Relaxed crystal structures

Li7Cu2N3 (R-3m), relaxed in r2SCAN+rVV10:
{"group": "R-3m", "cell": {"a": 6.312, "c": 11.057}, "sites": [["Li", "3a", 0, 0, 0], ["Li", "18g", 0.334, 0, 0.5], ["Cu", "6c", 0, 0, 0.3335], ["N", "3b", 0, 0, 0.5], ["N", "6c", 0, 0, 0.1675]]}

BaCu2O2 (I41/amd), relaxed in HSEsol:
{"group": "I4_1/amd", "origin": 2, "cell": {"a": 5.668, "c": 9.961}, "sites": [["Ba", "4a", 0, 0.75, 0.125], ["Cu", "8d", 0, 0, 0.5], ["O", "8e", 0, 0.25, 0.1361]]}

CaMg2H6 (P4/mmm), relaxed in r2SCAN+rVV10:
{"group": "P4/mmm", "cell": {"a": 3.67, "c": 7.785}, "sites": [["Ca", "1a", 0, 0, 0], ["Mg", "2h", 0.5, 0.5, 0.2687], ["H", "1c", 0.5, 0.5, 0], ["H", "1d", 0.5, 0.5, 0.5], ["H", "4i", 0, 0.5, 0.2018]]}

Cs2BeO2 (P21/c), relaxed in r2SCAN+rVV10:
{"group": "P2_1/c", "cell": {"a": 8.039, "b": 6.043, "c": 11.686, "beta": 131.64}, "sites": [["Cs", "4e", 0.1278, 0.0542, 0.2335], ["Cs", "4e", 0.2947, 0.6073, 0.1186], ["Be", "4e", 0.4056, 0.064, 0.0216], ["O", "4e", 0.2682, 0.1435, 0.0577], ["O", "4e", 0.3373, 0.5989, 0.3892]]}

Al2SiTe (P-3m1), relaxed in r2SCAN+rVV10:
{"group": "P-3m1", "cell": {"a": 4.128, "c": 14.078}, "sites": [["Al", "2d", "1/3", "2/3", 0.9277], ["Al", "2d", "1/3", "2/3", 0.2851], ["Si", "2d", "1/3", "2/3", 0.1148], ["Te", "2d", "1/3", "2/3", 0.6269]]}

Al2SiTe (C2/m), relaxed in r2SCAN+rVV10:
{"group": "C2/m", "cell": {"a": 7.215, "b": 4.121, "c": 13.886, "beta": 90.42}, "sites": [["Al", "4i", 0.1731, 0, 0.2177], ["Al", "4i", 0.22, 0, 0.5702], ["Si", "4i", 0.1073, 0, 0.3887], ["Te", "4i", 0.1616, 0, 0.8714]]}
